Relaxed point defects in B3SSe2 (P-3m1)

Each is one defect in a periodic cell, named by the atoms that it adds and removes. Nearby atoms may have rearranged, and its site needn't be the most stable one. Unless it was free, the lattice is the bulk crystal's, which may come from another functional.

One interstitial H atom (B54HS18Se36, charge +1), loosely relaxed in r2SCAN+rVV10:
109
Lattice="9.5708 0 0 4.7854 8.2886 0 0 0 20.9637" pbc="T T T"
B 4.784 2.754 0.838
B 3.187 5.519 0.837
B 6.381 5.52 0.837
B 9.569 5.523 0.84
B 7.978 8.279 0.842
B 11.164 8.281 0.841
B 1.595 2.758 0.853
B 7.977 2.757 0.851
B 4.785 8.281 0.852
S 1.592 0.913 1.643
S 4.783 0.915 1.639
S 7.974 0.913 1.643
S 3.184 3.674 1.643
S 6.381 3.675 1.638
S 9.568 3.677 1.645
S 4.782 6.439 1.64
S 7.971 6.436 1.642
S 11.165 6.437 1.64
Se 3.188 0 5.14
Se 6.383 0.002 5.138
Se 1.597 2.764 5.142
Se 4.788 2.761 5.146
Se 7.975 2.761 5.141
Se 3.19 5.526 5.143
Se 6.381 5.527 5.144
Se 9.572 5.523 5.142
Se 4.787 8.287 5.141
B 1.594 0.92 6.073
B 4.785 0.917 6.071
B 7.976 0.919 6.072
B 3.191 3.683 6.073
B 6.382 3.684 6.073
B 9.57 3.681 6.073
B 4.784 6.445 6.074
B 7.976 6.446 6.071
B 11.165 6.448 6.071
B 1.589 0.914 7.754
B 4.78 0.914 7.752
B 7.971 0.913 7.754
B 3.185 3.677 7.755
B 6.377 3.677 7.755
B 9.566 3.676 7.754
B 4.78 6.44 7.755
B 7.971 6.44 7.753
B 11.161 6.44 7.752
Se 3.184 1.832 8.682
Se 6.375 1.832 8.683
Se 9.563 1.834 8.686
Se 4.78 4.596 8.683
Se 7.971 4.598 8.683
Se 11.159 4.598 8.684
Se 6.375 7.359 8.683
Se 9.565 7.359 8.682
Se 12.754 7.358 8.683
Se 1.605 0.925 12.275
Se 4.79 0.929 12.286
Se 7.98 0.928 12.279
Se 3.192 3.69 12.287
Se 6.385 3.693 12.287
Se 9.576 3.697 12.275
Se 4.79 6.458 12.285
Se 7.981 6.456 12.284
Se 11.168 6.456 12.281
B 3.193 1.847 13.213
B 6.385 1.848 13.213
B 9.578 1.85 13.193
B 4.787 4.613 13.212
B 7.981 4.613 13.213
B 11.168 4.614 13.212
B 6.385 7.375 13.213
B 9.575 7.375 13.215
B 12.763 7.374 13.212
B 3.196 1.835 14.895
B 6.374 1.836 14.895
B 9.571 1.843 14.87
B 4.782 4.607 14.893
B 7.977 4.616 14.895
B 11.163 4.614 14.894
B 6.388 7.367 14.895
B 9.57 7.37 14.896
B 12.753 7.366 14.894
Se 9.568 0.004 15.81
Se 4.783 2.766 15.826
Se 7.978 2.761 15.808
Se 11.161 2.76 15.809
Se 6.376 5.526 15.827
Se 9.571 5.53 15.83
Se 12.758 5.526 15.829
Se 7.976 8.286 15.831
Se 11.164 8.286 15.829
H 9.58 1.838 18.064
S 3.2 1.844 19.299
S 6.383 1.848 19.3
S 4.79 4.602 19.294
S 7.977 4.61 19.302
S 11.179 4.609 19.3
S 6.389 7.364 19.3
S 9.581 7.37 19.299
S 12.77 7.363 19.298
S 9.578 1.841 19.429
B 1.681 2.809 20.121
B 4.788 2.772 20.11
B 7.899 2.81 20.118
B 3.207 5.52 20.11
B 6.37 5.519 20.109
B 9.578 5.533 20.115
B 4.791 8.194 20.119
B 7.99 8.285 20.117
B 11.168 8.286 20.116

One interstitial H atom (B54HS18Se36, charge -1), loosely relaxed in r2SCAN+rVV10:
109
Lattice="9.5708 0 0 4.7854 8.2886 0 0 0 20.9637" pbc="T T T"
B 9.543 0.004 0.795
B 7.967 2.731 0.795
B 6.359 5.51 0.81
B 9.552 5.503 0.811
B 7.952 8.279 0.811
B 11.139 8.269 0.832
B 1.627 2.776 0.883
B 4.761 2.757 0.874
B 12.746 5.504 0.875
S 1.573 0.912 1.608
S 7.951 0.903 1.634
S 6.383 3.663 1.62
S 9.557 3.66 1.605
S 7.951 6.429 1.611
S 11.132 6.431 1.65
S 4.773 6.455 1.621
S 4.761 0.894 1.65
S 3.226 3.703 1.838
Se 4.787 2.76 5.143
Se 7.973 2.761 5.141
Se 11.164 2.762 5.144
Se 6.376 5.523 5.14
Se 9.569 5.522 5.144
Se 12.76 5.526 5.142
Se 4.785 8.286 5.142
Se 7.972 8.285 5.143
Se 11.164 8.287 5.147
B 1.592 0.919 6.075
B 4.781 0.918 6.075
B 7.975 0.918 6.074
B 3.189 3.681 6.071
B 6.379 3.681 6.075
B 9.567 3.68 6.075
B 4.782 6.444 6.075
B 7.971 6.442 6.073
B 11.164 6.443 6.075
B 1.587 0.911 7.754
B 4.777 0.91 7.754
B 7.967 0.911 7.753
B 3.182 3.675 7.751
B 6.374 3.675 7.754
B 9.562 3.676 7.755
B 4.778 6.44 7.754
B 7.968 6.437 7.753
B 11.155 6.44 7.754
Se 3.181 1.832 8.684
Se 6.371 1.831 8.687
Se 9.561 1.832 8.684
Se 4.777 4.596 8.684
Se 7.966 4.596 8.69
Se 11.157 4.596 8.684
Se 6.373 7.357 8.688
Se 9.558 7.357 8.69
Se 12.75 7.357 8.686
Se 1.598 0.93 12.284
Se 4.791 0.93 12.283
Se 7.981 0.929 12.284
Se 3.194 3.691 12.282
Se 6.386 3.692 12.281
Se 9.577 3.688 12.284
Se 4.79 6.456 12.281
Se 7.982 6.454 12.28
Se 11.173 6.454 12.283
B 3.193 1.849 13.216
B 6.385 1.849 13.216
B 9.574 1.847 13.223
B 4.789 4.612 13.213
B 7.981 4.611 13.214
B 11.17 4.61 13.217
B 6.385 7.374 13.214
B 9.576 7.374 13.213
B 12.766 7.374 13.217
B 3.188 1.843 14.896
B 6.378 1.843 14.896
B 9.569 1.842 14.904
B 4.784 4.605 14.892
B 7.972 4.603 14.893
B 11.166 4.603 14.896
B 6.377 7.368 14.893
B 9.57 7.369 14.892
B 12.761 7.367 14.896
Se 1.595 2.762 15.834
Se 4.782 2.764 15.826
Se 7.97 2.763 15.83
Se 3.189 5.524 15.827
Se 6.376 5.525 15.825
Se 9.567 5.526 15.821
Se 4.783 8.284 15.832
Se 7.972 8.286 15.823
Se 11.163 8.288 15.827
S 9.391 1.739 19.183
S 3.215 1.784 19.262
S 6.343 1.833 19.328
S 4.783 4.602 19.294
S 7.954 4.584 19.292
S 11.131 4.649 19.265
S 9.546 7.349 19.299
S 12.735 7.336 19.326
S 6.352 7.361 19.29
B 9.498 0.035 20.065
B 4.755 2.722 20.115
B 7.968 2.68 20.065
B 6.361 5.514 20.079
B 9.547 5.501 20.079
B 12.713 5.522 20.117
B 7.947 8.275 20.079
B 11.143 8.272 20.103
B 2.125 3.065 20.257
H 3.122 3.637 20.54

One interstitial H atom (B54HS18Se36, atomic moments summing to 0.4 μB), loosely relaxed in r2SCAN+rVV10:
109
Lattice="9.5708 0 0 4.7854 8.2886 0 0 0 20.9637" pbc="T T T"
B 1.639 2.774 0.83
B 4.784 2.759 0.843
B 7.957 2.755 0.841
B 3.191 5.518 0.84
B 6.379 5.52 0.835
B 9.574 5.517 0.822
B 7.981 8.286 0.825
B 11.155 8.28 0.834
B 14.351 8.285 0.843
S 1.592 0.916 1.614
S 4.781 0.907 1.643
S 7.968 0.91 1.638
S 9.572 3.664 1.603
S 4.784 6.438 1.647
S 7.976 6.438 1.627
S 11.16 6.437 1.638
S 3.201 3.682 1.67
S 6.373 3.678 1.652
Se 0 0 5.143
Se 4.784 2.76 5.145
Se 7.976 2.763 5.143
Se 11.164 2.762 5.141
Se 6.381 5.526 5.142
Se 9.569 5.525 5.135
Se 12.758 5.525 5.144
Se 7.974 8.286 5.137
Se 11.164 8.286 5.141
B 1.594 0.919 6.075
B 4.781 0.916 6.075
B 7.972 0.918 6.075
B 3.186 3.681 6.075
B 6.378 3.682 6.075
B 9.569 3.684 6.075
B 4.783 6.444 6.075
B 7.975 6.444 6.075
B 11.161 6.444 6.075
B 1.585 0.912 7.755
B 4.777 0.913 7.755
B 7.967 0.912 7.755
B 3.182 3.675 7.755
B 6.371 3.674 7.755
B 9.561 3.674 7.755
B 4.776 6.438 7.755
B 7.966 6.437 7.755
B 11.158 6.438 7.755
Se 3.179 1.831 8.687
Se 6.371 1.831 8.69
Se 9.56 1.831 8.692
Se 4.776 4.595 8.689
Se 7.965 4.594 8.689
Se 11.155 4.594 8.687
Se 6.369 7.358 8.689
Se 9.56 7.357 8.686
Se 12.752 7.359 8.691
Se 1.605 0.929 12.269
Se 4.796 0.931 12.276
Se 7.984 0.929 12.267
Se 3.199 3.693 12.276
Se 6.389 3.694 12.273
Se 9.58 3.695 12.269
Se 4.794 6.456 12.272
Se 7.984 6.455 12.273
Se 11.176 6.457 12.274
B 3.197 1.849 13.207
B 6.39 1.85 13.207
B 9.578 1.85 13.196
B 4.793 4.613 13.207
B 7.983 4.612 13.207
B 11.173 4.613 13.207
B 6.388 7.375 13.206
B 9.578 7.375 13.207
B 12.77 7.377 13.207
B 3.195 1.841 14.887
B 6.378 1.841 14.887
B 9.573 1.844 14.874
B 4.785 4.605 14.887
B 7.977 4.61 14.888
B 11.168 4.61 14.887
B 6.386 7.368 14.887
B 9.573 7.369 14.887
B 12.758 7.367 14.887
Se 3.192 0 15.821
Se 6.381 0.001 15.823
Se 9.57 0.003 15.813
Se 4.784 2.762 15.825
Se 7.978 2.76 15.813
Se 11.164 2.762 15.815
Se 3.191 5.525 15.825
Se 6.378 5.526 15.821
Se 9.571 5.526 15.821
H 9.57 1.898 18.225
S 3.23 1.875 19.3
S 6.364 1.859 19.309
S 4.793 4.602 19.309
S 7.968 4.593 19.307
S 11.212 4.605 19.298
S 6.372 7.372 19.305
S 9.579 7.367 19.288
S 12.773 7.358 19.305
S 9.536 1.843 19.585
B 3.206 0.011 20.098
B 4.786 2.741 20.111
B 1.77 2.826 20.099
B 7.864 2.76 20.107
B 3.188 5.517 20.108
B 6.376 5.516 20.105
B 9.588 5.516 20.096
B 4.758 8.206 20.112
B 11.162 8.287 20.107
